Relaxed structures from a DFT study of the reaction O-H* + HfCl4 → O-HfCl3* + HCl (first ligand exchange) on hydroxylated α-Al2O3(0001), with 5.1 terminal OH and 5.1 bridging OH per nm²

They can include metastable forms, forms that only their symmetry keeps from distorting, and reference structures, such as a clean host or a free molecule. Many lattices were held, and may come from another functional. Learned potentials proposed many of the starting structures, and made any amorphous part.

A slab (56 Al, 28 H and 98 O atoms), relaxed in r2SCAN+rVV10 with the first 56 atoms held:
182
Lattice="12.5758 0 0 -6.2879 10.891 0 0 0 27.5" pbc="T T F"
H 12.078 0.426 6
H 7.579 1.984 6.002
H 3.086 3.545 6.004
H -1.402 5.098 6.001
H 6.686 6.653 6.001
H 2.189 8.203 6
H -2.3 9.76 6
O 7.993 1.371 6.608
O 3.509 2.935 6.607
O -0.982 4.489 6.608
O 7.103 6.043 6.608
O 2.608 7.594 6.608
O -1.886 9.149 6.608
O 6.199 10.703 6.608
H 1.772 1.181 8.071
H 9.855 2.739 8.071
H 5.36 4.297 8.069
H 0.868 5.855 8.068
H -3.622 7.409 8.069
H 4.464 8.963 8.069
H -0.028 10.52 8.068
Al 7.934 1.521 8.303
Al 3.443 3.078 8.303
Al -1.048 4.633 8.303
Al 7.036 6.189 8.303
Al 2.545 7.744 8.303
Al -1.947 9.3 8.302
Al 6.138 10.855 8.303
O 1.209 1.086 8.858
O 9.293 2.642 8.858
O 4.803 4.198 8.859
O 0.311 5.755 8.858
O -4.18 7.31 8.858
O 3.904 8.866 8.857
O -0.588 10.422 8.857
O 10.981 0.625 9.012
O 3.784 1.529 9.037
O 6.489 2.181 9.012
O -0.707 3.085 9.038
O 1.997 3.737 9.011
O 7.378 4.64 9.038
O -2.493 5.293 9.012
O 2.887 6.196 9.038
O 5.591 6.848 9.012
O -1.605 7.752 9.038
O 1.1 8.405 9.012
O 6.479 9.307 9.038
O -3.392 9.96 9.012
O 1.988 10.864 9.038
Al 5.336 1.127 9.858
Al 0.844 2.683 9.858
Al 8.929 4.239 9.858
Al 4.438 5.794 9.858
Al -0.054 7.351 9.858
Al -4.545 8.906 9.858
Al 3.539 10.462 9.858
Al 2.732 0.52 10.201
Al 10.816 2.076 10.201
Al 6.325 3.632 10.201
Al 1.833 5.188 10.2
Al -2.658 6.744 10.2
Al 5.426 8.3 10.201
Al 0.935 9.856 10.201
O 4.305 0.08 11.096
O 6.744 0.548 11.125
O 9.608 0.963 11.139
O -0.186 1.636 11.096
O 2.253 2.104 11.125
O 5.116 2.519 11.139
O 7.898 3.192 11.096
O 10.337 3.66 11.125
O 0.625 4.075 11.139
O 3.407 4.748 11.096
O 5.846 5.216 11.126
O 8.709 5.631 11.139
O -1.085 6.304 11.096
O 1.355 6.772 11.125
O 4.218 7.187 11.139
O 7 7.86 11.096
O -3.137 8.328 11.125
O -0.273 8.743 11.138
O 2.509 9.415 11.096
O 4.948 9.883 11.126
O -4.765 10.298 11.139
Al 12.56 0.004 11.953
Al 8.069 1.561 11.952
Al 3.578 3.116 11.952
Al -0.914 4.672 11.952
Al 7.17 6.228 11.952
Al 2.679 7.783 11.952
Al -1.812 9.339 11.952
Al 5.405 1.031 12.457
Al 0.913 2.587 12.456
Al 8.997 4.143 12.456
Al 4.506 5.699 12.457
Al 0.015 7.254 12.456
Al -4.477 8.811 12.457
Al 3.608 10.366 12.456
O 8.357 0.072 13.27
O 11.22 0.488 13.284
O 1.084 0.955 13.315
O 3.865 1.627 13.27
O 6.729 2.044 13.283
O 9.169 2.511 13.314
O -0.626 3.183 13.27
O 2.238 3.599 13.283
O 4.678 4.067 13.314
O 7.458 4.739 13.271
O -2.253 5.155 13.283
O 0.187 5.623 13.314
O 2.967 6.295 13.27
O 5.831 6.711 13.284
O 8.271 7.179 13.314
O -1.524 7.851 13.27
O 1.34 8.267 13.283
O 3.78 8.735 13.314
O 6.559 9.407 13.271
O -3.152 9.823 13.284
O -0.711 10.29 13.314
Al 2.657 0.515 14.214
Al 10.742 2.072 14.213
Al 6.25 3.627 14.214
Al 1.76 5.182 14.214
Al -2.732 6.738 14.214
Al 5.352 8.294 14.215
Al 0.861 9.85 14.214
Al 8.137 1.466 14.546
Al 3.646 3.021 14.546
Al -0.845 4.578 14.546
Al 7.238 6.133 14.546
Al 2.748 7.689 14.546
Al -1.743 9.245 14.546
Al -6.236 10.801 14.547
O 6.984 0.412 15.399
O 9.687 1.06 15.373
O 2.493 1.968 15.399
O 5.196 2.615 15.373
O -1.998 3.524 15.399
O 0.705 4.17 15.372
O 6.085 5.08 15.4
O 8.789 5.727 15.372
O 1.595 6.636 15.399
O 4.297 7.283 15.374
O -2.897 8.191 15.398
O -0.193 8.838 15.373
O 5.187 9.748 15.4
O -4.685 10.394 15.373
O -0.314 1.504 15.555
O 7.77 3.06 15.553
O 3.279 4.616 15.553
O -1.213 6.171 15.553
O 6.872 7.728 15.553
O 2.38 9.284 15.553
O -2.111 10.838 15.554
Al 5.537 1.068 16.109
Al 1.047 2.623 16.109
Al 9.131 4.179 16.108
Al 4.638 5.736 16.11
Al 0.147 7.29 16.109
Al -4.344 8.846 16.108
Al 3.739 10.404 16.109
H 11.705 1.401 16.346
H 7.217 2.956 16.347
H 2.725 4.511 16.346
H -1.765 6.066 16.348
H 6.319 7.624 16.347
H 1.826 9.18 16.346
H -2.664 10.734 16.348
O 5.469 1.207 17.804
O 0.986 2.767 17.805
O 9.063 4.32 17.803
O 4.568 5.875 17.805
O 0.075 7.428 17.804
O -4.412 8.985 17.804
O 3.669 10.544 17.805
H 5.894 0.597 18.407
H 1.414 2.158 18.407
H 9.483 3.707 18.407
H 4.986 5.26 18.409
H 0.496 6.816 18.408
H -3.986 8.374 18.406
H 4.095 9.935 18.408

A slab (56 Al, 4 Cl, 28 H, 1 Hf and 98 O atoms), relaxed in r2SCAN+rVV10 with the first 56 atoms held:
187
Lattice="12.5758 0 0 -6.2879 10.891 0 0 0 27.5" pbc="T T F"
H 12.078 0.426 6.001
H 7.579 1.984 6.002
H 3.086 3.545 6.004
H -1.402 5.098 6.001
H 6.686 6.653 6.001
H 2.189 8.203 6
H -2.3 9.76 6
O 7.993 1.37 6.608
O 3.509 2.935 6.608
O -0.982 4.489 6.608
O 7.103 6.042 6.608
O 2.608 7.594 6.608
O -1.886 9.149 6.608
O 6.199 10.703 6.608
H 1.772 1.181 8.071
H 9.855 2.739 8.071
H 5.36 4.297 8.069
H 0.868 5.855 8.068
H -3.622 7.409 8.068
H 4.464 8.963 8.068
H -0.028 10.52 8.068
Al 7.934 1.521 8.303
Al 3.443 3.078 8.302
Al -1.048 4.634 8.303
Al 7.036 6.189 8.303
Al 2.545 7.744 8.302
Al -1.947 9.3 8.302
Al 6.138 10.856 8.303
O 1.209 1.086 8.858
O 9.294 2.642 8.858
O 4.803 4.198 8.859
O 0.311 5.755 8.858
O -4.18 7.31 8.858
O 3.904 8.866 8.857
O -0.588 10.422 8.856
O 10.981 0.625 9.012
O 3.784 1.529 9.038
O 6.489 2.181 9.012
O -0.707 3.085 9.038
O 1.997 3.737 9.012
O 7.378 4.64 9.038
O -2.493 5.293 9.012
O 2.887 6.196 9.038
O 5.591 6.848 9.012
O -1.605 7.752 9.038
O 1.1 8.405 9.012
O 6.479 9.307 9.038
O -3.392 9.96 9.012
O 1.988 10.864 9.038
Al 5.336 1.127 9.858
Al 0.844 2.683 9.858
Al 8.929 4.239 9.858
Al 4.438 5.794 9.858
Al -0.054 7.351 9.858
Al -4.545 8.906 9.858
Al 3.54 10.462 9.858
Al 2.731 0.521 10.204
Al 10.815 2.076 10.202
Al 6.326 3.629 10.206
Al 1.835 5.188 10.197
Al -2.658 6.747 10.201
Al 5.423 8.301 10.199
Al 0.933 9.857 10.199
O 4.299 0.086 11.099
O 6.737 0.554 11.122
O 9.61 0.976 11.135
O -0.187 1.64 11.101
O 2.252 2.103 11.134
O 5.116 2.519 11.148
O 7.906 3.192 11.107
O 10.342 3.667 11.142
O 0.628 4.071 11.144
O 3.408 4.74 11.095
O 5.851 5.21 11.131
O 8.714 5.631 11.149
O -1.092 6.299 11.102
O 1.347 6.762 11.104
O 4.218 7.177 11.122
O 6.999 7.86 11.099
O -3.14 8.331 11.127
O -0.285 8.744 11.122
O 2.507 9.419 11.082
O 4.95 9.891 11.113
O -4.771 10.3 11.143
Al 2.671 7.78 11.934
Al -1.807 9.348 11.949
Al 12.551 0.005 11.953
Al 8.066 1.549 11.958
Al 3.578 3.115 11.962
Al -0.903 4.671 11.959
Al 7.169 6.229 11.954
Al 0.008 7.259 12.444
Al 5.409 1.029 12.472
Al 0.909 2.585 12.458
Al 9.004 4.146 12.464
Al 4.505 5.705 12.451
Al -4.483 8.815 12.455
Al 3.596 10.356 12.452
O 8.355 0.113 13.239
O 2.966 6.291 13.245
O 1.316 8.247 13.225
O 3.812 8.705 13.228
O 11.212 0.479 13.278
O 1.075 0.961 13.332
O 3.86 1.633 13.296
O 6.736 2.067 13.293
O -0.626 3.192 13.292
O 2.234 3.594 13.305
O 4.67 4.073 13.322
O 7.475 4.743 13.29
O -2.25 5.167 13.335
O 0.189 5.621 13.307
O 5.841 6.705 13.282
O 8.269 7.181 13.321
O -1.534 7.856 13.26
O 6.553 9.402 13.282
O -3.164 9.83 13.284
O -0.705 10.292 13.315
O 9.187 2.544 13.37
Al 2.644 0.51 14.226
Al 10.753 2.048 14.223
Al 6.239 3.637 14.201
Al 1.777 5.2 14.191
Al -2.734 6.775 14.204
Al 5.328 8.293 14.207
Al 0.914 9.827 14.275
Al 2.743 7.731 14.513
Al -1.756 9.266 14.527
Al 8.147 1.461 14.56
Al 3.647 3.03 14.574
Al -0.828 4.634 14.555
Al 7.238 6.145 14.552
Al 6.298 10.77 14.556
O 4.293 7.272 15.337
O 2.312 9.253 15.305
O 6.976 0.443 15.399
O 9.687 1.031 15.41
O 5.207 2.625 15.386
O 0.712 4.179 15.381
O 6.101 5.074 15.399
O 8.808 5.745 15.411
O 1.625 6.614 15.367
O -2.91 8.201 15.388
O -0.259 8.881 15.383
O 5.127 9.748 15.427
O -4.716 10.402 15.387
O -0.352 1.477 15.524
O 2.487 1.977 15.451
O -1.916 3.538 15.478
O -2.144 10.857 15.54
O 7.813 3.064 15.642
O 3.294 4.622 15.588
O -1.075 6.249 15.649
O 6.872 7.727 15.578
Al 0.992 2.602 16.014
Al 3.529 10.25 16.039
Al 5.527 1.06 16.106
Al 9.167 4.181 16.062
Al 4.657 5.752 16.107
Al 0.328 7.453 16.12
Al -4.349 8.856 16.118
H 11.61 1.371 16.284
H 7.179 2.971 16.373
H 2.691 4.583 16.356
H -1.713 6.285 16.389
H 6.304 7.614 16.362
H -2.663 10.737 16.355
O 0.576 2.676 17.749
O 1.016 8.162 17.69
H 1.799 8.848 17.66
O 3.048 9.821 17.681
O 5.413 1.143 17.803
O 9.55 4.297 17.806
O 4.892 5.862 17.79
O -4.35 9.016 17.814
H 0.386 1.811 18.146
H 9.222 5.113 18.216
H 5.836 0.526 18.399
Cl 1.246 5.241 18.39
H 4.329 6.332 18.404
H 1.207 7.49 18.369
H -3.843 8.454 18.402
Cl 10.657 1.731 18.505
Hf -0.958 4.043 18.537
H 3.322 10.29 18.471
Cl -1.614 6.54 18.632
Cl -0.95 3.943 20.826

A slab (56 Al, 4 Cl, 28 H, 1 Hf and 98 O atoms), relaxed in r2SCAN+rVV10 with the first 56 atoms held:
187
Lattice="12.5758 0 0 -6.2879 10.891 0 0 0 27.5" pbc="T T F"
H 12.078 0.426 6.001
H 7.579 1.984 6.002
H 3.086 3.545 6.004
H -1.402 5.098 6.001
H 6.686 6.653 6.001
H 2.189 8.203 6
H -2.3 9.76 6
O 7.993 1.37 6.608
O 3.509 2.935 6.608
O -0.982 4.489 6.608
O 7.103 6.042 6.608
O 2.608 7.594 6.608
O -1.886 9.149 6.608
O 6.199 10.703 6.608
H 1.772 1.181 8.071
H 9.855 2.739 8.071
H 5.36 4.297 8.069
H 0.868 5.855 8.068
H -3.622 7.409 8.068
H 4.464 8.963 8.068
H -0.028 10.52 8.068
Al 7.934 1.521 8.303
Al 3.443 3.078 8.302
Al -1.048 4.634 8.303
Al 7.036 6.189 8.303
Al 2.545 7.744 8.302
Al -1.947 9.3 8.302
Al 6.138 10.856 8.303
O 1.209 1.086 8.858
O 9.294 2.642 8.858
O 4.803 4.198 8.859
O 0.311 5.755 8.858
O -4.18 7.31 8.858
O 3.904 8.866 8.857
O -0.588 10.422 8.856
O 10.981 0.625 9.012
O 3.784 1.529 9.038
O 6.489 2.181 9.012
O -0.707 3.085 9.038
O 1.997 3.737 9.012
O 7.378 4.64 9.038
O -2.493 5.293 9.012
O 2.887 6.196 9.038
O 5.591 6.848 9.012
O -1.605 7.752 9.038
O 1.1 8.405 9.012
O 6.479 9.307 9.038
O -3.392 9.96 9.012
O 1.988 10.864 9.038
Al 5.336 1.127 9.858
Al 0.844 2.683 9.858
Al 8.929 4.239 9.858
Al 4.438 5.794 9.858
Al -0.054 7.351 9.858
Al -4.545 8.906 9.858
Al 3.54 10.462 9.858
Al 2.734 0.522 10.203
Al 10.815 2.078 10.202
Al 6.325 3.627 10.202
Al 1.835 5.19 10.2
Al -2.655 6.746 10.202
Al 5.416 8.303 10.193
Al 0.934 9.854 10.202
O 4.3 0.079 11.105
O 6.736 0.548 11.123
O 9.611 0.982 11.133
O -0.188 1.647 11.103
O 2.253 2.104 11.133
O 5.121 2.516 11.142
O 7.907 3.19 11.104
O 10.344 3.672 11.149
O 3.405 4.736 11.095
O 5.845 5.209 11.119
O 8.715 5.634 11.15
O -1.094 6.298 11.114
O 1.345 6.761 11.108
O 4.214 7.177 11.117
O 6.996 7.864 11.087
O -3.139 8.331 11.127
O -0.29 8.737 11.134
O 2.507 9.421 11.079
O 4.948 9.894 11.107
O -4.767 10.303 11.144
O 0.628 4.07 11.153
Al 12.546 0.01 11.945
Al 7.158 6.231 11.929
Al 2.672 7.782 11.943
Al 8.069 1.546 11.956
Al 3.583 3.107 11.956
Al -0.901 4.67 11.975
Al -1.81 9.343 11.959
Al 4.494 5.702 12.445
Al -4.493 8.827 12.438
Al 5.424 1.009 12.475
Al 0.907 2.595 12.463
Al 9 4.149 12.461
Al 0.013 7.257 12.464
Al 3.592 10.361 12.454
O 8.354 0.118 13.232
O 2.969 6.291 13.246
O 1.324 8.252 13.225
O 3.81 8.709 13.22
O 11.218 0.493 13.268
O 1.088 0.969 13.325
O 3.878 1.622 13.276
O 6.743 2.063 13.29
O -0.629 3.207 13.319
O 2.236 3.589 13.32
O 4.673 4.066 13.312
O 7.456 4.749 13.26
O 0.198 5.62 13.322
O 5.827 6.711 13.259
O 8.245 7.211 13.302
O -1.554 7.823 13.296
O 6.549 9.415 13.261
O -3.155 9.797 13.301
O -0.7 10.266 13.333
O 9.195 2.571 13.386
O -2.249 5.175 13.356
Al 2.671 0.491 14.194
Al 10.763 2.056 14.235
Al 6.245 3.635 14.19
Al 1.793 5.21 14.217
Al -2.799 6.765 14.175
Al 5.316 8.306 14.193
Al 0.921 9.787 14.318
Al 7.18 6.158 14.509
Al 2.73 7.738 14.534
Al 6.299 10.786 14.536
Al 8.145 1.455 14.554
Al 3.672 3.025 14.56
Al -0.811 4.695 14.589
Al -1.715 9.23 14.558
O 8.744 5.787 15.323
O 4.294 7.274 15.33
O 2.357 9.284 15.309
O 6.978 0.425 15.402
O 9.693 1.054 15.371
O 2.568 1.921 15.427
O 5.225 2.615 15.377
O 0.72 4.109 15.412
O 6.081 5.073 15.381
O 1.62 6.626 15.36
O -0.238 8.75 15.39
O 5.146 9.753 15.401
O -4.706 10.41 15.352
O -0.342 1.475 15.53
O 6.832 7.733 15.528
O -2.911 8.188 15.485
O -2.109 10.814 15.547
O 7.812 3.082 15.636
O -1.902 3.597 15.562
O 3.289 4.608 15.587
Al 1.072 2.507 15.97
Al 9.112 4.274 16.031
O -0.943 5.94 16.008
Al 3.574 10.296 16.024
Al 5.535 1.053 16.113
Al 4.643 5.754 16.106
Al -4.442 8.875 16.109
Al 0.303 7.324 16.293
H 6.265 7.633 16.318
H 11.67 1.402 16.362
H 7.163 2.998 16.355
H 2.693 4.575 16.362
H -2.649 10.725 16.351
H -2.322 7.888 16.826
Hf -0.828 4.37 17.561
H 1.885 9.076 17.582
O 0.77 2.857 17.664
O 9.598 4.634 17.664
O 1.107 8.413 17.659
O 3.171 9.975 17.69
O 5.414 1.145 17.807
O 4.881 5.856 17.787
O -4.647 9.031 17.783
Cl 1.252 5.637 18.138
Cl -1.781 7.813 18.112
Cl 10.787 1.937 18.155
H 0.52 2.164 18.292
H 5.786 0.484 18.392
H 4.318 6.349 18.384
H 3.373 10.585 18.403
H 1.233 7.943 18.492
H -4.197 8.542 18.47
H 9.235 4.593 18.552
Cl -1.181 4.707 19.902

A slab (56 Al, 4 Cl, 28 H, 1 Hf and 98 O atoms), relaxed in r2SCAN+rVV10 with the first 56 atoms held:
187
Lattice="12.5758 0 0 -6.2879 10.891 0 0 0 27.5" pbc="T T F"
H 12.078 0.426 6
H 7.579 1.984 6.002
H 3.086 3.545 6.004
H -1.402 5.098 6.001
H 6.686 6.653 6.001
H 2.189 8.203 6
H -2.3 9.76 6
O 7.993 1.371 6.608
O 3.509 2.935 6.607
O -0.982 4.489 6.608
O 7.103 6.043 6.608
O 2.608 7.594 6.608
O -1.886 9.149 6.608
O 6.199 10.703 6.608
H 1.772 1.181 8.071
H 9.855 2.739 8.071
H 5.36 4.297 8.069
H 0.868 5.855 8.068
H -3.622 7.409 8.069
H 4.464 8.963 8.069
H -0.028 10.52 8.068
Al 7.934 1.521 8.303
Al 3.443 3.078 8.303
Al -1.048 4.633 8.303
Al 7.036 6.189 8.303
Al 2.545 7.744 8.303
Al -1.947 9.3 8.302
Al 6.138 10.855 8.303
O 1.209 1.086 8.858
O 9.293 2.642 8.858
O 4.803 4.198 8.859
O 0.311 5.755 8.858
O -4.18 7.31 8.858
O 3.904 8.866 8.857
O -0.588 10.422 8.857
O 10.981 0.625 9.012
O 3.784 1.529 9.037
O 6.489 2.181 9.012
O -0.707 3.085 9.038
O 1.997 3.737 9.011
O 7.378 4.64 9.038
O -2.493 5.293 9.012
O 2.887 6.196 9.038
O 5.591 6.848 9.012
O -1.605 7.752 9.038
O 1.1 8.405 9.012
O 6.479 9.307 9.038
O -3.392 9.96 9.012
O 1.988 10.864 9.038
Al 5.336 1.127 9.858
Al 0.844 2.683 9.858
Al 8.929 4.239 9.858
Al 4.438 5.794 9.858
Al -0.054 7.351 9.858
Al -4.545 8.906 9.858
Al 3.539 10.462 9.858
Al 2.733 0.518 10.203
Al 10.815 2.077 10.204
Al 6.326 3.629 10.205
Al 1.831 5.187 10.195
Al -2.656 6.745 10.202
Al 5.421 8.303 10.195
Al 0.934 9.858 10.202
O 4.306 0.08 11.103
O 6.743 0.555 11.133
O 9.609 0.975 11.14
O -0.187 1.637 11.105
O 2.251 2.093 11.124
O 5.118 2.517 11.142
O 7.9 3.195 11.113
O 10.337 3.665 11.14
O 0.623 4.068 11.137
O 3.408 4.741 11.087
O 5.851 5.213 11.127
O 8.708 5.631 11.15
O -1.091 6.301 11.102
O 1.35 6.765 11.107
O 4.218 7.181 11.12
O 6.996 7.866 11.095
O -3.136 8.331 11.129
O -0.28 8.745 11.126
O 2.506 9.423 11.085
O 4.951 9.892 11.116
O -4.768 10.298 11.145
Al 3.575 3.11 11.94
Al 7.165 6.239 11.944
Al 2.675 7.784 11.937
Al 12.551 0.003 11.957
Al 8.072 1.556 11.974
Al -0.907 4.669 11.965
Al -1.802 9.342 11.956
Al 4.499 5.702 12.442
Al 0.02 7.251 12.45
Al -4.477 8.821 12.447
Al 5.421 1.021 12.475
Al 0.905 2.578 12.459
Al 8.997 4.148 12.468
Al 3.593 10.37 12.455
O 2.969 6.297 13.241
O 1.32 8.253 13.239
O 3.807 8.716 13.228
O 8.359 0.119 13.264
O 11.212 0.486 13.289
O 1.084 0.946 13.336
O 3.871 1.621 13.28
O 6.731 2.07 13.312
O -0.629 3.187 13.289
O 2.237 3.58 13.264
O 4.673 4.068 13.304
O 7.455 4.742 13.306
O -2.259 5.167 13.32
O 0.188 5.606 13.296
O 5.829 6.708 13.273
O 8.261 7.189 13.308
O -1.516 7.856 13.268
O 6.563 9.413 13.287
O -3.158 9.825 13.294
O -0.687 10.287 13.34
O 9.175 2.538 13.364
Al 2.659 0.509 14.225
Al 10.748 2.068 14.24
Al 6.22 3.646 14.206
Al 1.774 5.176 14.175
Al -2.732 6.763 14.184
Al 5.322 8.312 14.181
Al 0.933 9.833 14.309
Al 3.637 3.01 14.533
Al 7.198 6.147 14.536
Al 2.724 7.734 14.515
Al -1.713 9.252 14.543
Al 8.148 1.484 14.584
Al -0.809 4.605 14.576
Al 6.311 10.796 14.563
O 1.604 6.595 15.344
O 4.297 7.304 15.338
O 2.338 9.265 15.33
O 6.985 0.461 15.434
O 9.693 1.054 15.437
O 2.497 1.963 15.42
O 5.198 2.641 15.389
O -1.978 3.548 15.44
O 0.735 4.146 15.375
O 6.039 5.113 15.442
O 8.766 5.801 15.385
O -2.885 8.193 15.37
O -0.225 8.868 15.446
O 5.151 9.759 15.425
O -4.704 10.392 15.441
O -0.334 1.506 15.527
O 3.258 4.601 15.46
O 6.843 7.745 15.52
O -2.125 10.853 15.526
O -1.073 6.201 15.615
O 7.819 3.113 15.68
Al -4.348 8.8 16.023
Al 3.561 10.27 16.035
Al 5.521 1.078 16.11
Al 1.03 2.595 16.114
Al 9.168 4.269 16.074
Al 4.534 5.755 16.083
Al 0.323 7.409 16.187
H 11.676 1.375 16.305
H 2.705 4.544 16.259
H 6.252 7.651 16.285
H -2.657 10.773 16.335
H 7.147 3.064 16.38
H -1.636 6.096 16.4
O 3.767 5.839 17.649
O 9.478 4.814 17.742
H 2.247 7.096 17.669
O 1.513 7.761 17.654
H 1.994 8.641 17.684
O 3.208 9.951 17.714
O 5.301 1.146 17.802
O 0.744 2.488 17.795
O -4.245 8.457 17.756
H 9.979 4.251 18.349
Cl -1.33 7.446 18.296
H 5.73 0.56 18.425
H -4.579 9.058 18.435
H 1.385 2.565 18.499
H 4.236 5.812 18.485
H 3.635 10.289 18.5
Cl 6.751 5.917 18.572
Hf -3.583 6.655 18.969
Cl -2.798 5.169 20.635
Cl -4.049 8.231 20.675

A slab (56 Al, 4 Cl, 28 H, 1 Hf and 98 O atoms), relaxed in r2SCAN+rVV10 with the first 56 atoms held:
187
Lattice="12.5758 0 0 -6.2879 10.891 0 0 0 27.5" pbc="T T F"
H 12.078 0.426 6
H 7.579 1.984 6.002
H 3.086 3.545 6.004
H -1.402 5.098 6.001
H 6.686 6.653 6.001
H 2.189 8.203 6
H -2.3 9.76 6
O 7.993 1.371 6.608
O 3.509 2.935 6.607
O -0.982 4.489 6.608
O 7.103 6.043 6.608
O 2.608 7.594 6.608
O -1.886 9.149 6.608
O 6.199 10.703 6.608
H 1.772 1.181 8.071
H 9.855 2.739 8.071
H 5.36 4.297 8.069
H 0.868 5.855 8.068
H -3.622 7.409 8.069
H 4.464 8.963 8.069
H -0.028 10.52 8.068
Al 7.934 1.521 8.303
Al 3.443 3.078 8.303
Al -1.048 4.633 8.303
Al 7.036 6.189 8.303
Al 2.545 7.744 8.303
Al -1.947 9.3 8.302
Al 6.138 10.855 8.303
O 1.209 1.086 8.858
O 9.293 2.642 8.858
O 4.803 4.198 8.859
O 0.311 5.755 8.858
O -4.18 7.31 8.858
O 3.904 8.866 8.857
O -0.588 10.422 8.857
O 10.981 0.625 9.012
O 3.784 1.529 9.037
O 6.489 2.181 9.012
O -0.707 3.085 9.038
O 1.997 3.737 9.011
O 7.378 4.64 9.038
O -2.493 5.293 9.012
O 2.887 6.196 9.038
O 5.591 6.848 9.012
O -1.605 7.752 9.038
O 1.1 8.405 9.012
O 6.479 9.307 9.038
O -3.392 9.96 9.012
O 1.988 10.864 9.038
Al 5.336 1.127 9.858
Al 0.844 2.683 9.858
Al 8.929 4.239 9.858
Al 4.438 5.794 9.858
Al -0.054 7.351 9.858
Al -4.545 8.906 9.858
Al 3.539 10.462 9.858
Al 2.732 0.519 10.2
Al 10.815 2.076 10.204
Al 6.325 3.629 10.203
Al 1.831 5.189 10.198
Al -2.656 6.745 10.199
Al 5.42 8.302 10.197
Al 0.937 9.857 10.204
O 4.306 0.079 11.098
O 6.745 0.554 11.131
O 9.609 0.97 11.142
O -0.188 1.636 11.103
O 2.25 2.095 11.121
O 5.118 2.517 11.14
O 7.899 3.192 11.108
O 10.337 3.663 11.134
O 0.622 4.07 11.136
O 3.405 4.746 11.091
O 5.848 5.215 11.126
O 8.708 5.631 11.143
O -1.087 6.302 11.097
O 1.354 6.769 11.121
O 4.217 7.182 11.132
O 6.996 7.864 11.093
O -3.137 8.331 11.124
O -0.273 8.745 11.129
O 2.508 9.419 11.096
O 4.949 9.886 11.121
O -4.768 10.298 11.142
Al 3.572 3.111 11.939
Al 7.165 6.235 11.939
Al -1.8 9.341 11.944
Al 12.551 0.002 11.956
Al 8.073 1.554 11.971
Al -0.908 4.673 11.957
Al 2.678 7.784 11.963
Al 4.493 5.704 12.448
Al -4.479 8.82 12.444
Al 5.417 1.021 12.47
Al 0.905 2.58 12.458
Al 8.997 4.143 12.459
Al 0.027 7.255 12.457
Al 3.596 10.365 12.462
O 8.356 0.1 13.276
O 11.216 0.483 13.285
O 1.084 0.946 13.33
O 3.868 1.624 13.272
O 6.731 2.063 13.308
O 9.171 2.533 13.347
O -0.633 3.181 13.284
O 2.231 3.584 13.262
O 4.673 4.068 13.295
O 7.457 4.742 13.288
O -2.259 5.161 13.302
O 0.188 5.61 13.304
O 2.968 6.303 13.27
O 5.827 6.708 13.281
O 8.263 7.186 13.3
O -1.521 7.856 13.25
O 1.329 8.261 13.274
O 3.799 8.718 13.272
O 6.567 9.406 13.284
O -3.159 9.828 13.286
O -0.689 10.291 13.33
Al 2.658 0.517 14.221
Al 10.744 2.063 14.237
Al 6.221 3.644 14.19
Al 1.768 5.179 14.21
Al -2.728 6.756 14.17
Al 5.329 8.3 14.202
Al 0.93 9.83 14.324
Al 3.632 3.015 14.526
Al 7.21 6.143 14.525
Al -1.731 9.263 14.516
Al 8.14 1.482 14.574
Al -0.822 4.587 14.557
Al 2.733 7.726 14.566
Al 6.319 10.795 14.556
O 6.983 0.453 15.44
O 9.686 1.062 15.396
O 2.491 1.969 15.409
O 5.197 2.64 15.378
O -1.992 3.547 15.433
O 0.712 4.149 15.381
O 3.239 4.609 15.431
O 6.07 5.094 15.422
O 8.772 5.793 15.373
O 1.573 6.619 15.384
O 4.308 7.277 15.393
O -2.883 8.19 15.354
O -0.25 8.861 15.408
O 2.358 9.266 15.45
O 5.172 9.744 15.411
O -4.698 10.393 15.433
O -0.337 1.498 15.533
O 6.859 7.734 15.53
O -2.132 10.859 15.516
O -1.134 6.188 15.575
O 7.812 3.099 15.669
Al -4.338 8.805 16.016
Al 5.514 1.079 16.103
Al 1.027 2.597 16.114
Al 9.15 4.257 16.069
Al 4.567 5.697 16.095
Al 3.633 10.328 16.059
Al 0.213 7.374 16.156
H 11.705 1.357 16.336
H 7.118 3.077 16.349
H 2.785 4.531 16.293
H 6.276 7.617 16.299
H -2.659 10.774 16.328
H -1.7 6.064 16.354
H 1.889 8.704 16.933
O 1.329 8.09 17.513
O 3.931 5.397 17.659
O 5.272 1.095 17.792
O 0.756 2.434 17.789
O 9.393 4.806 17.75
O -4.164 8.495 17.75
O 3.546 10.378 17.779
H 0.972 8.617 18.237
Cl -1.268 7.278 18.31
H 9.841 4.219 18.377
H -4.426 9.137 18.424
H 4.145 9.907 18.358
H 5.824 0.681 18.452
H 1.351 2.678 18.496
H 4.306 5.588 18.515
Cl 6.696 6.121 18.609
Hf -3.605 6.673 18.98
Cl 9.57 5.139 20.671
Cl -3.843 8.328 20.657
